Relaxed structures from a DFT study of these cases:
- bis(ethylbenzene)molybdenum adsorbed on a full inhibitor layer of trimethoxy(propyl)silane (bound by Si(nPr)(OMe)3 + H* → SiC5H13O2* + CH4O; 2.8 per nm²) on amorphous SiO2 with 4.1 OH per nm²
- the reaction [C5H13O2Si]* + Mo(PhEt)2 → [C5H13O2Si]Mo(PhEt)* + PhEt (Mo(PhEt)2 = bis(ethylbenzene)molybdenum) at a full inhibitor layer of trimethoxy(propyl)silane (bound by Si(nPr)(OMe)3 + H* → SiC5H13O2* + CH4O; 2.8 per nm²) on amorphous SiO2 with 4.1 OH per nm²
- the reaction O-H* + Mo(PhEt)2 → O-Mo(PhEt)(PhEt·H)* (Mo(PhEt)2 = bis(ethylbenzene)molybdenum) at a full inhibitor layer of trimethoxy(propyl)silane (bound by Si(nPr)(OMe)3 + H* → SiC5H13O2* + CH4O; 2.8 per nm²) on amorphous SiO2 with 4.1 OH per nm²
- bis(ethylbenzene)molybdenum adsorbed on a full inhibitor layer of trimethoxy(propyl)silane (bound by Si(nPr)(OMe)3 + H* → SiC5H13O2* + CH4O; 2.8 per nm²), less one molecule per cell, on amorphous SiO2 with 4.1 OH per nm²
- the reaction O-H* + Mo(PhEt)2 → O-Mo(PhEt)(PhEt·H)* (Mo(PhEt)2 = bis(ethylbenzene)molybdenum) at a full inhibitor layer of trimethoxy(propyl)silane (bound by Si(nPr)(OMe)3 + H* → SiC5H13O2* + CH4O; 2.8 per nm²), less one molecule per cell, on amorphous SiO2 with 4.1 OH per nm²
- the reaction [C5H13O2Si]* + Mo(PhEt)2 → [C5H13O2Si]Mo(PhEt)* + PhEt (Mo(PhEt)2 = bis(ethylbenzene)molybdenum) at a full inhibitor layer of trimethoxy(propyl)silane (bound by Si(nPr)(OMe)3 + H* → SiC5H13O2* + CH4O; 2.8 per nm²), less one molecule per cell, on amorphous SiO2 with 4.1 OH per nm²

They can include metastable forms and reference structures, such as a clean host or a free molecule. Learned potentials proposed many of the starting structures, and made any amorphous part.

A slab (C36H80MoO68Si33), relaxed in r2SCAN+rVV10 with the first 34 atoms held:
218
Lattice="12.0481 0 0 -0.1842 12.0409 0 0 0 32.5" pbc="T T F"
H 6.495 8.504 6
H 1.397 2.37 6.221
H 5.891 4.253 6.189
H 11.44 11.547 6.236
O 0.269 11.591 6.618
O 0.771 2.226 6.933
O 8.161 3.645 7.092
H 10.633 4.226 7.212
Si 6.606 3.958 7.436
Si 6.571 8.685 7.449
Si 0.771 0.764 7.654
O 7.192 10.182 7.744
H 2.94 4.14 7.884
Si 9.444 3.98 8.027
O 5.941 2.668 8.148
O 7.549 7.546 8.092
O 5.076 8.57 8.086
O 2.237 0.405 8.21
O 6.488 5.182 8.481
O 9.145 0.083 8.704
O 11.695 0.874 8.784
O 9.067 5.368 8.81
O 3.884 10.753 8.875
O 9.703 2.679 8.951
Si 7.654 6.183 8.968
Si 7.948 10.878 9.001
Si 3.326 0.06 9.347
Si 10.2 1.178 9.301
Si 4.285 9.267 9.312
O 8.806 9.659 9.647
O 2.968 8.441 9.835
O 6.863 11.426 10.101
O 5.329 9.28 10.562
O 2.308 11.819 10.685
Si 3.021 4.304 9.33
O 3.027 5.898 9.478
O 4.473 1.162 9.663
Si 5.365 2.513 9.662
O 4.385 3.742 9.994
O 1.803 3.606 10.142
O 7.316 6.46 10.522
Si 2.844 7.027 10.588
O 6.559 2.626 10.767
O 10.345 1.087 10.903
Si 9.193 9.478 11.219
O 1.399 6.78 11.291
O 10.662 10.049 11.492
O 11.75 3.265 11.556
O 4.12 7.048 11.606
Si 1.32 3.327 11.664
O 9.021 7.963 11.728
Si 7.107 11.478 11.716
O 9.069 3.167 11.814
Si 10.487 2.335 11.924
Si 4.979 8.407 11.921
O 7.952 0.861 12.049
Si 7.608 2.431 11.984
Si 7.678 7.081 11.968
Si 1.982 0.307 12.116
O 8.159 10.341 12.102
O 1.986 1.938 12.204
O 0.29 11.865 12.331
O 6.411 7.961 12.519
O 1.74 4.578 12.638
Si 1.181 6.114 12.766
Si 11.392 10.653 12.801
O 5.881 11.303 12.762
O 4.005 9.287 12.866
O 7.99 5.951 13.053
O 2.712 11.627 13.237
O 0.228 9.402 13.32
O 10.735 1.846 13.428
O 11.742 6.052 13.411
O 7.075 2.821 13.457
H 9.353 3.884 13.646
O 1.931 7.212 13.717
Si 3.331 10.303 13.933
O 10.344 11.306 13.866
Si 1.112 8.505 14.338
H 5.358 4.824 14.438
Si 5.891 11.374 14.408
Si 10.259 0.747 14.521
H 4.474 3.281 14.485
O 9.252 4.21 14.548
Si 8.558 5.678 14.558
Si 7.337 1.973 14.844
H 3.606 4.8 14.773
H 4.447 7.781 14.788
O 6.156 0.861 14.871
O 8.715 1.109 14.854
C 4.552 4.277 14.933
O 9.724 6.774 14.907
O 2.268 9.502 14.857
O 4.47 10.817 14.938
Si 11.307 6.47 14.953
H 1.344 2.453 15.08
O 7.02 10.449 15.093
H 2.469 1.074 15.233
O 0.068 7.839 15.372
H 9.708 9.346 15.35
O 7.415 5.733 15.677
C 2.038 1.936 15.752
H 7.015 6.622 15.837
C 4.788 7.693 15.819
O 11.103 0.902 15.868
O 6.175 8.017 15.908
H 2.845 2.618 16.018
O 11.71 5.319 15.998
O 7.133 2.892 16.13
H 4.66 6.66 16.136
O 4.778 4.206 16.334
Si 6.858 9.436 16.383
C 9.571 9.537 16.413
H 4.185 8.344 16.455
H 9.614 10.613 16.591
O 0.364 11.011 16.685
O 8.335 8.998 16.868
Si 0.13 0.518 17.037
O 1.389 1.546 16.952
H 9.736 2.923 16.968
H 2.224 6.785 17.028
H 10.375 9.054 16.965
Si 5.925 3.366 17.141
H 4.843 1.162 17.239
H 1.947 4.207 17.417
H 9.12 4.528 17.39
H 0.876 9.178 17.447
H 2.21 10.353 17.375
H 4.847 10.332 17.5
Si 11.864 5.248 17.645
C 1.144 10.226 17.584
H 8.965 0.234 17.827
C 9.673 3.663 17.766
H 3.507 5.908 17.828
C 5.888 10.15 17.787
H 5.649 6.118 17.862
C 2.475 6.241 17.949
H 9.317 7.042 17.876
C 5.205 1.882 17.982
H 6.299 11.136 18.032
C 1.583 4.998 18.081
O 10.985 4.007 18.217
O 11.334 6.676 18.245
O 6.528 4.296 18.324
H 3.238 2.654 18.419
H 6.023 1.375 18.515
H 7.313 6.196 18.456
H 9.119 3.249 18.61
C 6.358 5.677 18.563
H 0.956 10.496 18.628
C 10.014 6.923 18.71
C 11.56 0.677 18.77
H 5.474 8.275 18.779
H 10.548 10.709 18.84
C 9.086 0.052 18.9
H 11.209 1.705 18.903
C 4.083 2.231 18.967
H 3.008 8.074 18.989
C 5.953 9.231 19.017
H 3.247 0.239 19.082
H 1.654 4.586 19.094
C 2.388 7.186 19.142
H 7 8.995 19.237
H 8.202 11.307 19.191
H 1.362 7.512 19.316
H 10.02 7.851 19.285
C 10.331 11.7 19.253
H 0.417 0.612 19.387
H 8.794 0.971 19.417
H 9.671 6.111 19.359
H 5.988 5.816 19.583
H 4.426 3.008 19.659
C 3.607 1.021 19.757
H 2.743 6.689 20.049
H 4.25 10.082 20.057
C 5.296 9.83 20.251
H 10.406 11.592 20.339
H 4.42 0.598 20.352
H 2.794 1.279 20.439
H 8.197 4.67 20.393
H 6.693 2.701 20.544
H 5.803 10.75 20.553
H 10.393 1.904 20.898
H 7.641 7.449 20.855
H 11.295 4.246 21.001
H 5.326 9.136 21.093
H 1.061 2.575 21.253
C 7.719 4.438 21.338
C 6.866 3.308 21.424
H 1.733 4.201 21.419
H 9.686 6.247 21.689
H 8.712 8.548 21.735
C 8.07 7.67 21.835
C 1.06 3.472 21.875
H 8.937 0.208 22.03
C 10.201 1.974 21.961
C 11.687 4.026 22.001
C 8.85 6.463 22.36
C 7.979 5.246 22.475
H 7.247 7.922 22.507
C 9.38 1.014 22.604
H 11.699 4.967 22.559
H 5.6 2.118 22.727
C 6.246 2.985 22.656
C 10.772 3.053 22.69
H 1.464 3.203 22.853
Mo 8.51 3.087 22.977
H 9.282 6.692 23.338
C 7.356 4.904 23.707
C 6.491 3.785 23.797
C 9.108 1.131 23.988
C 10.508 3.145 24.081
H 8.459 0.416 24.478
H 10.928 3.969 24.647
H 7.556 5.506 24.587
C 9.673 2.2 24.728
H 6.029 3.533 24.745
H 9.465 2.297 25.787

A slab (C36H80MoO68Si33), relaxed in r2SCAN+rVV10 with the first 34 atoms held:
218
Lattice="12.0481 0 0 -0.1842 12.0409 0 0 0 32.5" pbc="T T F"
H 6.495 8.504 6
H 1.397 2.37 6.221
H 5.891 4.253 6.189
H 11.44 11.547 6.236
O 0.269 11.591 6.618
O 0.771 2.226 6.933
O 8.161 3.645 7.092
H 10.633 4.226 7.212
Si 6.606 3.958 7.436
Si 6.571 8.685 7.449
Si 0.771 0.764 7.654
O 7.192 10.182 7.744
H 2.94 4.14 7.884
Si 9.444 3.98 8.027
O 5.941 2.668 8.148
O 7.549 7.546 8.092
O 5.076 8.57 8.086
O 2.237 0.405 8.21
O 6.488 5.182 8.481
O 9.145 0.083 8.704
O 11.695 0.874 8.784
O 9.067 5.368 8.81
O 3.884 10.753 8.875
O 9.703 2.679 8.951
Si 7.654 6.183 8.968
Si 7.948 10.878 9.001
Si 3.326 0.06 9.347
Si 10.2 1.178 9.301
Si 4.285 9.267 9.312
O 8.806 9.659 9.647
O 2.968 8.441 9.835
O 6.863 11.426 10.101
O 5.329 9.28 10.562
O 2.308 11.819 10.685
Si 3.015 4.306 9.326
O 3.035 5.9 9.469
O 4.47 1.161 9.66
Si 5.357 2.513 9.658
O 4.371 3.738 9.992
O 1.786 3.621 10.135
O 7.32 6.461 10.521
Si 2.85 7.026 10.581
O 6.54 2.624 10.764
O 10.353 1.103 10.906
Si 9.188 9.482 11.221
O 1.4 6.78 11.275
O 10.653 10.068 11.494
O 11.737 3.291 11.565
O 4.12 7.047 11.605
O 9.039 3.188 11.742
Si 1.308 3.337 11.657
O 9.023 7.967 11.735
Si 7.108 11.49 11.717
Si 10.45 2.377 11.906
Si 4.989 8.401 11.921
Si 7.601 2.451 11.973
Si 7.692 7.063 11.972
Si 1.983 0.317 12.113
O 7.948 0.875 12.05
O 8.156 10.347 12.103
O 1.98 1.949 12.192
O 0.289 11.883 12.34
O 6.416 7.937 12.523
O 1.739 4.584 12.635
Si 1.182 6.12 12.749
Si 11.377 10.68 12.802
O 5.885 11.304 12.766
O 4.016 9.286 12.867
O 8.028 5.913 13.032
O 2.718 11.638 13.232
O 0.201 9.423 13.332
O 10.684 1.916 13.433
O 7.048 2.835 13.439
O 11.741 6.057 13.393
O 1.92 7.23 13.697
Si 3.338 10.311 13.923
O 10.328 11.351 13.857
H 10.013 3.906 14.276
Si 1.107 8.522 14.322
H 5.365 4.842 14.423
Si 5.894 11.379 14.41
Si 10.225 0.786 14.511
H 4.43 3.33 14.466
Si 8.564 5.638 14.548
O 9.181 4.141 14.695
H 3.61 4.879 14.731
Si 7.308 1.997 14.827
H 4.405 7.762 14.806
O 2.265 9.513 14.84
O 6.14 0.868 14.864
O 8.683 1.126 14.86
H 1.248 2.291 14.925
C 4.535 4.326 14.908
Si 11.317 6.484 14.936
O 9.732 6.737 14.873
O 4.471 10.817 14.938
O 7.019 10.455 15.106
H 2.648 1.247 15.294
H 9.679 9.308 15.343
O 0.073 7.846 15.367
O 7.38 5.731 15.621
C 1.992 2.031 15.686
H 6.98 6.622 15.757
C 4.75 7.713 15.838
O 11.074 0.965 15.854
H 2.595 2.913 15.901
O 11.748 5.296 15.937
O 6.141 8.024 15.904
O 7.072 2.913 16.112
H 4.61 6.694 16.199
O 4.738 4.255 16.315
H 4.159 8.399 16.448
Si 6.849 9.429 16.387
C 9.563 9.483 16.411
H 9.636 10.556 16.604
O 0.368 11.081 16.623
O 1.373 1.622 16.896
O 8.319 8.968 16.877
H 10.359 8.965 16.942
Si 0.125 0.581 16.997
H 2.23 6.627 16.973
Si 5.874 3.401 17.121
H 4.768 1.215 17.219
H 9.416 2.877 17.246
H 0.949 9.252 17.329
H 2.232 10.483 17.323
H 9.027 4.58 17.514
C 1.168 10.304 17.508
H 4.851 10.366 17.489
H 1.801 4.135 17.64
Si 11.75 5.225 17.588
H 8.992 0.209 17.788
H 5.707 6.179 17.812
C 5.885 10.16 17.787
C 9.535 3.711 17.938
C 5.142 1.925 17.966
H 3.41 5.84 17.994
C 2.379 6.202 17.974
O 10.998 6.632 17.973
H 6.315 11.138 18.031
O 10.926 3.951 18.159
C 1.433 5.014 18.182
O 6.482 4.322 18.312
H 7.393 6.177 18.347
H 3.192 2.726 18.413
H 5.957 1.404 18.491
C 6.412 5.719 18.505
H 0.949 10.528 18.557
C 11.581 0.711 18.742
H 2.866 8.138 18.842
H 5.42 8.301 18.787
H 10.597 10.731 18.815
C 9.115 0.05 18.865
H 11.22 1.734 18.887
H 9.069 3.461 18.894
H 3.159 0.305 19.049
C 4.029 2.282 18.957
C 2.203 7.288 19.027
H 1.177 7.662 19.045
H 9.577 7.662 19.017
C 5.912 9.251 19.024
H 1.424 4.715 19.236
C 10.34 6.902 19.2
H 8.241 11.301 19.17
C 10.366 11.721 19.224
H 0.445 0.65 19.349
H 6.95 8.998 19.266
H 8.812 0.975 19.364
H 6.082 5.913 19.529
H 9.857 6.004 19.599
C 3.53 1.073 19.734
H 4.387 3.045 19.658
H 11.047 7.276 19.948
H 2.436 6.9 20.023
H 4.202 10.133 20.024
C 5.242 9.874 20.24
H 4.334 0.629 20.325
H 10.439 11.619 20.311
H 2.719 1.338 20.417
H 6.682 2.748 20.461
H 8.068 4.807 20.48
H 5.753 10.795 20.535
H 10.36 1.968 20.854
H 11.273 4.249 20.963
H 7.372 7.488 21.079
H 5.251 9.194 21.093
C 6.809 3.296 21.386
C 7.595 4.475 21.397
H 1.136 2.728 21.461
H 1.671 4.409 21.566
C 10.169 2.016 21.919
H 9.454 6.359 21.916
H 8.952 0.216 21.962
C 1.016 3.66 22.017
C 11.601 4.108 21.998
C 7.752 7.674 22.086
H 8.34 8.595 22.061
C 9.378 1.023 22.549
H 11.5 5.073 22.506
H 5.601 1.943 22.581
C 6.194 2.85 22.581
C 7.79 5.216 22.592
C 8.588 6.489 22.571
C 10.709 3.1 22.664
H 6.892 7.837 22.74
Mo 8.44 3.057 22.956
H 1.357 3.485 23.039
H 8.978 6.688 23.574
C 6.375 3.58 23.78
C 7.17 4.754 23.785
C 9.109 1.107 23.935
C 10.436 3.167 24.054
H 8.481 0.364 24.414
H 10.823 4.002 24.63
C 9.635 2.185 24.689
H 5.918 3.234 24.7
H 7.316 5.305 24.707
H 9.414 2.267 25.747

A slab (C36H80MoO68Si33), relaxed in r2SCAN+rVV10 with the first 34 atoms held:
218
Lattice="12.0481 0 0 -0.1842 12.0409 0 0 0 32.5" pbc="T T F"
H 6.495 8.504 6
H 1.397 2.37 6.221
H 5.891 4.253 6.189
H 11.44 11.547 6.236
O 0.269 11.591 6.618
O 0.771 2.226 6.933
O 8.161 3.645 7.092
H 10.633 4.226 7.212
Si 6.606 3.958 7.436
Si 6.571 8.685 7.449
Si 0.771 0.764 7.654
O 7.192 10.182 7.744
H 2.94 4.14 7.884
Si 9.444 3.98 8.027
O 5.941 2.668 8.148
O 7.549 7.546 8.092
O 5.076 8.57 8.086
O 2.237 0.405 8.21
O 6.488 5.182 8.481
O 9.145 0.083 8.704
O 11.695 0.874 8.784
O 9.067 5.368 8.81
O 3.884 10.753 8.875
O 9.703 2.679 8.951
Si 7.654 6.183 8.968
Si 7.948 10.878 9.001
Si 3.326 0.06 9.347
Si 10.2 1.178 9.301
Si 4.285 9.267 9.312
O 8.806 9.659 9.647
O 2.968 8.441 9.835
O 6.863 11.426 10.101
O 5.329 9.28 10.562
O 2.308 11.819 10.685
Si 3.013 4.302 9.327
O 3.035 5.897 9.463
O 4.47 1.16 9.659
Si 5.358 2.513 9.658
O 4.372 3.737 9.993
O 1.789 3.617 10.141
O 7.306 6.464 10.517
Si 2.856 7.023 10.575
O 6.535 2.62 10.77
O 10.351 1.107 10.905
Si 9.186 9.473 11.221
O 1.408 6.78 11.27
O 10.655 10.042 11.5
O 11.732 3.292 11.566
O 4.126 7.042 11.598
O 9.035 3.178 11.733
Si 1.299 3.331 11.66
O 9.012 7.958 11.737
Si 7.107 11.484 11.717
Si 10.447 2.378 11.921
Si 4.985 8.4 11.919
Si 7.603 2.448 11.973
Si 7.677 7.059 11.968
Si 1.979 0.308 12.114
O 7.935 0.869 12.062
O 8.159 10.345 12.103
O 1.967 1.94 12.199
O 0.293 11.852 12.34
O 6.411 7.942 12.527
O 1.734 4.579 12.638
Si 1.187 6.119 12.74
Si 11.383 10.652 12.806
O 5.885 11.283 12.767
O 4.007 9.277 12.866
O 7.989 5.895 13.021
O 2.717 11.631 13.235
O 0.208 9.392 13.332
O 10.712 1.855 13.417
O 7.061 2.836 13.447
O 11.736 6.091 13.356
O 1.935 7.209 13.704
Si 3.335 10.302 13.925
O 10.342 11.309 13.878
Si 1.117 8.499 14.325
H 5.357 4.855 14.41
Si 5.894 11.363 14.41
Si 10.238 0.758 14.503
H 4.455 3.323 14.464
O 9.263 4.167 14.536
Si 8.564 5.638 14.52
H 3.606 4.853 14.745
Si 7.321 1.975 14.818
O 9.71 6.765 14.844
H 4.438 7.764 14.808
O 2.267 9.501 14.847
O 6.146 0.855 14.859
O 8.695 1.106 14.854
C 4.545 4.32 14.907
Si 11.292 6.492 14.89
O 4.47 10.806 14.94
H 1.318 2.38 14.993
H 10.03 4.064 15.111
O 7.018 10.441 15.113
H 2.529 1.102 15.289
H 9.666 9.301 15.338
O 0.082 7.816 15.37
O 7.401 5.719 15.621
C 2.02 1.967 15.726
H 7.001 6.607 15.771
C 4.774 7.697 15.843
O 11.069 0.955 15.861
O 11.655 5.262 15.885
O 6.163 8.009 15.93
H 2.767 2.724 15.964
O 7.107 2.891 16.11
H 4.634 6.673 16.185
O 4.771 4.252 16.31
Si 6.857 9.425 16.4
C 9.568 9.49 16.405
H 4.175 8.371 16.459
H 9.644 10.564 16.583
O 0.366 11.079 16.645
O 1.355 1.619 16.932
O 8.331 8.983 16.899
H 10.373 8.979 16.93
Si 0.108 0.574 17.016
H 2.202 6.747 16.965
Si 5.905 3.389 17.111
H 4.772 1.21 17.216
H 9.488 2.828 17.162
H 0.959 9.248 17.339
H 2.231 10.49 17.348
H 1.845 4.214 17.429
H 9.046 4.525 17.451
Si 11.753 5.22 17.541
C 1.168 10.302 17.526
H 4.845 10.323 17.507
H 8.966 0.226 17.778
C 5.889 10.161 17.797
C 9.575 3.66 17.862
H 3.407 5.922 17.926
H 5.699 6.156 17.883
C 2.366 6.256 17.933
C 5.142 1.929 17.958
O 11.009 6.62 17.951
H 6.29 11.16 18.002
O 10.952 3.931 18.116
C 1.462 5.025 18.057
H 3.187 2.751 18.34
O 6.528 4.301 18.301
H 7.416 6.167 18.306
H 5.936 1.405 18.51
C 6.453 5.694 18.52
H 0.943 10.515 18.577
C 11.549 0.688 18.761
H 9.093 3.377 18.8
H 10.549 10.713 18.78
C 9.082 0.049 18.852
H 11.192 1.708 18.933
C 4.012 2.328 18.916
H 9.575 7.685 18.937
H 2.818 8.131 18.941
H 5.485 8.329 18.872
H 3.121 0.363 19.082
H 1.494 4.635 19.08
C 10.3 6.895 19.147
C 2.166 7.261 19.06
H 1.135 7.619 19.095
C 5.963 9.296 19.064
H 8.194 11.307 19.142
C 10.325 11.694 19.212
H 7.011 9.07 19.292
H 0.41 0.604 19.37
H 8.792 0.971 19.366
H 9.763 6.011 19.505
H 4.36 3.119 19.589
H 6.19 5.866 19.567
C 3.491 1.158 19.737
H 10.98 7.231 19.937
H 2.398 6.805 20.026
H 4.257 10.175 20.075
C 5.309 9.954 20.271
H 10.389 11.562 20.297
H 4.281 0.732 20.361
H 2.671 1.463 20.393
H 6.519 2.633 20.433
H 8.153 4.499 20.469
H 5.802 10.9 20.51
H 0.178 3.107 20.904
H 10.838 4.185 20.93
H 7.771 7.272 20.984
H 10.415 1.749 21.184
H 5.362 9.312 21.153
C 6.674 3.188 21.35
H 0.399 4.798 21.338
C 11.774 3.944 21.439
C 7.607 4.252 21.373
H 8.676 0.047 21.71
H 9.664 5.919 21.943
C 8.125 7.431 22.006
H 8.821 8.273 21.998
C 10.008 1.695 22.186
C 9.018 0.726 22.483
H 5.252 2.031 22.516
C 5.956 2.854 22.525
C 7.845 4.994 22.559
C 8.789 6.164 22.551
H 7.261 7.71 22.614
C 11.536 3.625 22.909
Mo 8.178 2.775 23.011
C 10.459 2.605 23.179
H 0.425 3.27 23.357
H 11.275 4.541 23.449
H 9.151 6.341 23.568
C 6.171 3.596 23.713
C 7.109 4.656 23.727
C 8.462 0.653 23.783
H 7.509 11.964 24.005
C 9.893 2.517 24.481
H 5.632 3.339 24.617
H 7.284 5.209 24.643
C 8.905 1.55 24.786
H 10.223 3.209 25.248
H 8.482 1.503 25.782

A slab (C20H60O68Si33), relaxed in r2SCAN+rVV10 with the first 34 atoms held:
181
Lattice="12.0481 0 0 -0.1842 12.0409 0 0 0 30" pbc="T T F"
H 6.495 8.504 6
H 1.397 2.37 6.221
H 5.891 4.253 6.189
H 11.44 11.547 6.235
O 0.269 11.591 6.618
O 0.771 2.226 6.933
O 8.161 3.645 7.092
H 10.633 4.226 7.212
Si 6.606 3.958 7.436
Si 6.571 8.685 7.449
Si 0.771 0.764 7.654
O 7.192 10.182 7.744
H 2.94 4.14 7.884
Si 9.444 3.98 8.027
O 5.941 2.668 8.148
O 7.549 7.546 8.092
O 5.076 8.57 8.086
O 2.237 0.405 8.21
O 6.488 5.182 8.481
O 9.145 0.083 8.704
O 11.695 0.874 8.784
O 9.067 5.368 8.81
O 3.884 10.753 8.875
O 9.703 2.679 8.951
Si 7.654 6.183 8.968
Si 7.948 10.878 9.001
Si 3.326 0.06 9.346
Si 10.2 1.178 9.301
Si 4.285 9.267 9.312
O 8.806 9.659 9.647
O 2.968 8.441 9.835
O 6.863 11.426 10.101
O 5.329 9.28 10.562
O 2.308 11.819 10.685
Si 3.013 4.302 9.327
O 3.033 5.897 9.464
O 4.469 1.161 9.66
Si 5.357 2.513 9.658
O 4.372 3.738 9.992
O 1.789 3.616 10.142
O 7.306 6.465 10.516
Si 2.856 7.023 10.575
O 6.534 2.623 10.77
O 10.35 1.107 10.905
Si 9.187 9.474 11.221
O 1.409 6.78 11.273
O 10.656 10.042 11.502
O 11.733 3.292 11.567
O 4.127 7.042 11.598
O 9.035 3.179 11.732
Si 1.3 3.33 11.661
O 9.013 7.96 11.737
Si 7.107 11.485 11.717
Si 10.447 2.379 11.92
Si 4.987 8.399 11.92
Si 7.602 2.451 11.973
Si 7.679 7.059 11.966
Si 1.978 0.307 12.114
O 7.932 0.872 12.062
O 8.161 10.347 12.102
O 1.967 1.939 12.201
O 0.292 11.853 12.34
O 6.413 7.94 12.526
O 1.736 4.578 12.639
Si 1.189 6.118 12.742
Si 11.383 10.652 12.809
O 5.887 11.282 12.768
O 4.009 9.274 12.869
O 7.997 5.892 13.014
O 2.715 11.627 13.235
O 0.211 9.394 13.335
O 10.71 1.855 13.415
O 7.062 2.842 13.447
O 11.739 6.087 13.361
O 1.937 7.209 13.706
Si 3.336 10.3 13.926
O 10.344 11.309 13.882
Si 1.119 8.5 14.327
H 5.343 4.845 14.442
Si 5.893 11.368 14.41
Si 10.235 0.76 14.501
H 4.459 3.305 14.519
O 9.269 4.162 14.533
Si 8.568 5.632 14.513
O 8.69 1.103 14.847
Si 7.32 1.979 14.817
H 3.596 4.827 14.8
O 9.711 6.76 14.845
H 4.436 7.694 14.812
O 6.14 0.862 14.855
Si 11.294 6.49 14.894
O 2.268 9.5 14.852
O 4.47 10.808 14.939
H 1.347 2.385 15.014
C 4.543 4.306 14.954
H 10.03 4.056 15.116
O 7.017 10.452 15.122
H 2.508 1.062 15.312
O 0.082 7.817 15.371
H 9.649 9.292 15.355
O 7.401 5.712 15.61
C 2.028 1.942 15.75
H 7.003 6.603 15.755
C 4.784 7.67 15.845
O 11.06 0.966 15.861
O 11.658 5.264 15.894
O 6.17 8.008 15.901
H 2.799 2.671 15.999
O 7.113 2.89 16.114
H 4.666 6.658 16.228
O 4.791 4.253 16.355
H 4.183 8.359 16.441
Si 6.845 9.424 16.399
C 9.559 9.483 16.423
H 9.657 10.556 16.598
O 0.334 11.082 16.651
O 1.341 1.614 16.95
H 2.234 6.651 16.908
O 8.315 9.002 16.924
H 10.357 8.958 16.945
Si 0.085 0.579 17.026
Si 5.919 3.366 17.138
H 4.79 1.187 17.2
H 9.423 2.807 17.306
H 0.861 9.229 17.334
H 9.067 4.544 17.354
H 2.165 10.435 17.393
H 1.811 4.155 17.503
Si 11.747 5.226 17.549
C 1.092 10.273 17.541
H 4.809 10.317 17.457
H 8.971 0.207 17.679
C 5.836 10.124 17.785
C 9.543 3.72 17.892
H 3.415 5.855 17.919
C 2.382 6.21 17.902
O 11.009 6.633 17.947
C 5.161 1.889 17.957
H 5.792 6.155 18.004
O 10.93 3.951 18.13
C 1.448 5.01 18.084
H 6.242 11.105 18.052
H 7.548 6.045 18.176
H 3.235 2.761 18.373
O 6.528 4.248 18.359
H 5.957 1.358 18.496
C 6.597 5.647 18.538
H 0.846 10.48 18.589
H 5.36 8.25 18.748
C 9.036 0.114 18.767
C 11.519 0.709 18.767
H 9.028 3.597 18.846
H 2.847 8.136 18.804
H 3.084 0.326 18.948
H 11.206 1.742 18.938
C 4.036 2.266 18.926
H 10.48 10.753 18.877
C 2.191 7.277 18.971
H 1.163 7.642 18.986
H 9.589 7.676 18.972
C 5.836 9.201 19.011
H 1.463 4.673 19.127
H 8.121 11.41 19.085
H 8.743 1.077 19.19
C 10.366 6.937 19.174
C 10.251 11.766 19.226
H 6.868 8.952 19.283
H 0.373 0.586 19.379
H 6.499 5.859 19.606
H 9.905 6.049 19.616
C 3.457 1.065 19.661
H 4.41 2.997 19.651
H 11.081 7.355 19.89
H 2.419 6.875 19.962
H 4.086 10.054 19.966
C 5.121 9.805 20.211
H 4.216 0.581 20.279
H 2.628 1.356 20.31
H 10.255 11.713 20.32
H 5.611 10.728 20.53
H 5.112 9.116 21.059
